Relaxed structures: Fm-3m SrO(100) on Fd-3m Y2Ti2O7(100)

4 cells of SrO(100) on 1 of Y2Ti2O7(100), with [01-1] along [011]; the film is strained by −2.1% and −2.1% in the plane and +1.4% along its normal. The learned potential PET-MAD placed the film on the substrate, for up to three pairs of terminations. DFT then relaxed up to 6 Å on each side of the interface, with the rest of the substrate held and the rest of the film rigid, and the same atoms of each slab alone.

The interface (84 O, 28 Sr, 16 Ti and 16 Y atoms), relaxed in r2SCAN+rVV10:
144
Lattice="7.1271 0 0 0 7.1271 0 0 0 53.76" pbc="T T F"
O 1.925 5.839 7.299
Y 2.168 3.989 8.552
Ti 1.789 7.102 8.553
O 2.769 1.557 9.038
O 0.155 0.417 9.164
O 0.303 3.689 9.461
O 4.84 6.044 9.601
O 2.008 5.826 9.831
O 3.584 3.689 10.19
Y 6.817 5.609 10.435
Ti 3.458 1.916 10.822
Y 7.096 2.03 10.831
Ti 3.726 5.542 10.873
O 3.562 0.151 11.737
O 5.071 2.2 11.811
O 2.003 2.161 11.859
O 7.112 0.076 11.986
O 5.132 5.122 12.058
O 2.234 5.06 12.207
O 7.118 3.546 12.623
Y 5.387 0.023 13.326
Ti 5.38 3.6 13.334
Ti 1.793 3.687 13.309
Y 1.768 7.095 13.268
O 3.564 3.564 14.113
O 3.564 0 14.567
O 1.461 2.103 14.567
O 5.666 2.103 14.567
O 1.461 5.024 14.567
O 5.666 5.024 14.567
O 0 0 15.02
Ti 0 1.782 15.826
Y 3.564 1.782 15.826
Ti 0 5.345 15.826
Y 3.564 5.345 15.826
O 0 3.564 16.633
O 1.461 1.461 17.086
O 5.666 1.461 17.086
O 3.564 3.564 17.086
O 1.461 5.666 17.086
O 5.666 5.666 17.086
O 3.564 0 17.54
Ti 1.782 0 18.346
Ti 5.345 0 18.346
Y 1.782 3.564 18.346
Y 5.345 3.564 18.346
O 0 0 19.152
O 2.103 1.461 19.606
O 5.024 1.461 19.606
O 0 3.564 19.606
O 2.103 5.666 19.606
O 5.024 5.666 19.606
O 3.564 3.564 20.06
Y 0 1.782 20.866
Ti 3.564 1.782 20.866
Y 0 5.345 20.866
Ti 3.564 5.345 20.866
O 3.564 0 21.672
O 0 0 22.126
O 2.103 2.103 22.126
O 5.024 2.103 22.126
O 2.103 5.024 22.126
O 5.024 5.024 22.126
O 0 3.564 22.58
Ti 1.789 3.522 23.35
Y 5.335 0.057 23.44
Ti 5.333 3.461 23.377
Y 1.819 7.122 23.372
O 3.55 3.556 24.091
O 5.845 2.093 24.446
O 1.55 2.018 24.648
O 3.539 7.066 24.731
O 1.512 4.942 24.838
O 5.551 4.996 24.827
O 0.022 6.989 24.939
Ti 0.115 1.612 25.839
Y 3.513 5.093 25.833
Ti 7.045 5.221 25.83
Y 3.202 1.55 26.264
O 7.126 3.465 26.474
O 5.486 1.234 26.719
O 1.236 1.121 27.143
O 3.759 3.464 27.241
O 6.477 5.643 27.639
O 3.72 6.639 27.653
Ti 5.397 0.011 28.057
Y 5.67 3.311 28.191
O 5.583 1.381 29.185
O 5.49 3.704 30.348
Sr 3.576 5.244 30.73
Sr 3.67 1.608 30.818
Sr 0.178 1.613 30.899
Sr 0.164 5.277 30.873
O 1.882 3.404 30.992
O 1.901 7.042 31.032
O 5.402 6.783 31.067
O 0.077 1.672 33.437
O 3.717 1.681 33.41
Sr 1.904 3.434 33.461
Sr 5.452 3.464 33.493
O 0.118 5.201 33.455
O 3.667 5.188 33.483
Sr 1.913 6.997 33.488
Sr 5.444 6.977 33.464
Sr 0.113 1.654 36.068
Sr 3.677 1.654 36.068
O 1.895 3.436 36.068
O 5.459 3.436 36.068
Sr 0.113 5.218 36.068
Sr 3.677 5.218 36.068
O 1.895 6.999 36.068
O 5.459 6.999 36.068
O 0.113 1.654 38.677
O 3.677 1.654 38.677
Sr 1.895 3.436 38.677
Sr 5.459 3.436 38.677
O 0.113 5.218 38.677
O 3.677 5.218 38.677
Sr 1.895 6.999 38.677
Sr 5.459 6.999 38.677
Sr 0.113 1.654 41.286
Sr 3.677 1.654 41.286
O 1.895 3.436 41.286
O 5.459 3.436 41.286
Sr 0.113 5.218 41.286
Sr 3.677 5.218 41.286
O 1.895 6.999 41.286
O 5.459 6.999 41.286
O 0.113 1.656 43.889
O 3.676 1.656 43.889
Sr 1.895 3.437 43.895
Sr 5.459 3.437 43.895
O 0.113 5.219 43.889
O 3.676 5.219 43.889
Sr 1.895 7 43.895
Sr 5.459 7 43.895
O 1.895 3.433 46.4
O 5.458 3.433 46.4
O 1.895 6.996 46.4
O 5.458 6.996 46.4
Sr 0.114 1.654 46.483
Sr 3.677 1.654 46.483
Sr 0.114 5.217 46.483
Sr 3.677 5.217 46.483

The strained slab of Fm-3m SrO(100) alone (28 O and 28 Sr atoms), relaxed in r2SCAN+rVV10:
56
Lattice="7.1271 0 0 0 7.1271 0 0 0 28.8" pbc="T T F"
Sr 0.115 1.663 6.614
Sr 3.678 1.663 6.614
Sr 0.115 5.226 6.614
Sr 3.678 5.226 6.614
O 1.897 3.444 6.679
O 5.46 3.444 6.679
O 1.897 7.008 6.679
O 5.46 7.008 6.679
O 0.115 1.663 9.166
O 3.678 1.663 9.166
Sr 1.897 3.445 9.193
Sr 5.46 3.445 9.193
O 0.115 5.227 9.166
O 3.678 5.227 9.166
Sr 1.897 7.009 9.193
Sr 5.46 7.009 9.193
Sr 0.115 1.663 11.791
Sr 3.679 1.663 11.791
O 1.897 3.445 11.791
O 5.461 3.445 11.791
Sr 0.115 5.227 11.791
Sr 3.679 5.227 11.791
O 1.897 7.009 11.791
O 5.461 7.009 11.791
O 0.115 1.663 14.4
O 3.679 1.663 14.4
Sr 1.897 3.445 14.4
Sr 5.461 3.445 14.4
O 0.115 5.227 14.4
O 3.679 5.227 14.4
Sr 1.897 7.009 14.4
Sr 5.461 7.009 14.4
Sr 0.115 1.663 17.009
Sr 3.679 1.663 17.009
O 1.897 3.445 17.009
O 5.461 3.445 17.009
Sr 0.115 5.227 17.009
Sr 3.679 5.227 17.009
O 1.897 7.009 17.009
O 5.461 7.009 17.009
O 0.115 1.665 19.612
O 3.678 1.665 19.612
Sr 1.897 3.446 19.618
Sr 5.461 3.446 19.618
O 0.115 5.229 19.612
O 3.678 5.229 19.612
Sr 1.897 7.01 19.618
Sr 5.461 7.01 19.618
O 1.897 3.442 22.123
O 5.46 3.442 22.123
O 1.897 7.006 22.123
O 5.46 7.006 22.123
Sr 0.116 1.663 22.206
Sr 3.679 1.663 22.206
Sr 0.116 5.227 22.206
Sr 3.679 5.227 22.206

The interface (84 O, 28 Sr, 16 Ti and 16 Y atoms), relaxed in r2SCAN+rVV10:
144
Lattice="7.1271 0 0 0 7.1271 0 0 0 53.76" pbc="T T F"
O 1.437 1.555 6.738
O 1.432 5.567 6.742
Y 1.88 3.56 7.664
Ti 1.342 7.125 7.653
O 6.942 0.001 8.785
O 0.252 3.563 8.993
O 2.249 1.294 9.068
O 2.248 5.834 9.071
O 3.549 3.562 9.484
Y 0.084 1.777 10.168
Y 0.085 5.354 10.166
Ti 3.37 1.833 10.345
Ti 3.372 5.287 10.342
O 3.602 0 11.117
O 5.123 2.097 11.303
O 5.124 5.031 11.302
O 0.037 -0.001 11.534
O 2.043 2.11 11.538
O 2.044 5.018 11.538
O 0.022 3.562 12.061
Ti 5.426 3.565 12.649
Y 5.338 0.001 12.674
Y 1.76 0 12.782
Ti 1.798 3.564 12.89
O 3.564 3.564 13.554
O 3.564 0 14.008
O 1.461 2.103 14.008
O 5.666 2.103 14.008
O 1.461 5.024 14.008
O 5.666 5.024 14.008
O 0 0 14.461
Ti 0 1.782 15.268
Y 3.564 1.782 15.268
Ti 0 5.345 15.268
Y 3.564 5.345 15.268
O 0 3.564 16.074
O 1.461 1.461 16.527
O 5.666 1.461 16.527
O 3.564 3.564 16.527
O 1.461 5.666 16.527
O 5.666 5.666 16.527
O 3.564 0 16.981
Ti 1.782 0 17.787
Ti 5.345 0 17.787
Y 1.782 3.564 17.787
Y 5.345 3.564 17.787
O 0 0 18.593
O 2.103 1.461 19.047
O 5.024 1.461 19.047
O 0 3.564 19.047
O 2.103 5.666 19.047
O 5.024 5.666 19.047
O 3.564 3.564 19.501
Y 0 1.782 20.307
Ti 3.564 1.782 20.307
Y 0 5.345 20.307
Ti 3.564 5.345 20.307
O 3.564 0 21.113
O 0 0 21.567
O 2.103 2.103 21.567
O 5.024 2.103 21.567
O 2.103 5.024 21.567
O 5.024 5.024 21.567
O 0 3.564 22.021
Ti 5.349 3.564 22.698
Y 5.334 0 22.801
Y 1.781 0 22.898
Ti 1.829 3.563 22.906
O 3.584 3.564 23.504
O 3.611 0 24.008
O 5.617 2.112 24.059
O 5.617 5.015 24.059
O 1.552 2.098 24.245
O 1.552 5.029 24.245
O 0.041 0 24.471
Ti 6.951 1.834 25.259
Ti 6.951 5.293 25.259
Y 3.641 1.83 25.353
Y 3.642 5.297 25.353
O 0.021 3.564 26.078
O 3.845 3.563 26.535
O 3.307 0 26.646
O 5.875 1.293 26.575
O 5.875 5.834 26.575
Ti 4.761 0 27.782
Y 5.508 3.563 28.061
O 4.588 1.535 28.71
O 4.588 5.591 28.71
O 6.313 3.563 30.15
Sr 1.004 1.761 31.01
Sr 1.004 5.364 31.01
Sr 4.507 1.735 31.078
Sr 4.507 5.391 31.078
O 2.705 -0.001 31.271
O 6.379 -0.001 31.277
O 2.736 3.563 31.264
Sr 2.748 -0.001 33.715
Sr 6.332 -0.001 33.702
O 0.948 1.817 33.678
O 4.567 1.802 33.736
Sr 2.756 3.563 33.698
O 0.947 5.309 33.678
O 4.567 5.323 33.736
Sr 6.318 3.563 33.839
O 2.759 -0.001 36.328
O 6.322 -0.001 36.328
Sr 0.977 1.781 36.328
Sr 4.54 1.781 36.328
O 2.759 3.563 36.328
O 6.322 3.563 36.328
Sr 0.977 5.345 36.328
Sr 4.54 5.345 36.328
Sr 2.759 -0.001 38.938
Sr 6.322 -0.001 38.938
O 0.977 1.781 38.938
O 4.54 1.781 38.938
Sr 2.759 3.563 38.938
Sr 6.322 3.563 38.938
O 0.977 5.345 38.938
O 4.54 5.345 38.938
O 2.759 -0.001 41.547
O 6.322 -0.001 41.547
Sr 0.977 1.781 41.547
Sr 4.54 1.781 41.547
O 2.759 3.563 41.547
O 6.322 3.563 41.547
Sr 0.977 5.345 41.547
Sr 4.54 5.345 41.547
O 0.976 1.783 44.15
O 4.54 1.783 44.15
O 0.976 5.346 44.15
O 4.54 5.346 44.15
Sr 2.759 0.001 44.156
Sr 6.322 0.001 44.156
Sr 2.759 3.564 44.156
Sr 6.322 3.564 44.156
Sr 0.977 1.781 46.744
Sr 4.541 1.781 46.744
O 2.758 3.56 46.66
O 6.322 3.56 46.66
Sr 0.977 5.344 46.744
Sr 4.541 5.344 46.744
O 2.758 7.123 46.66
O 6.322 7.123 46.66
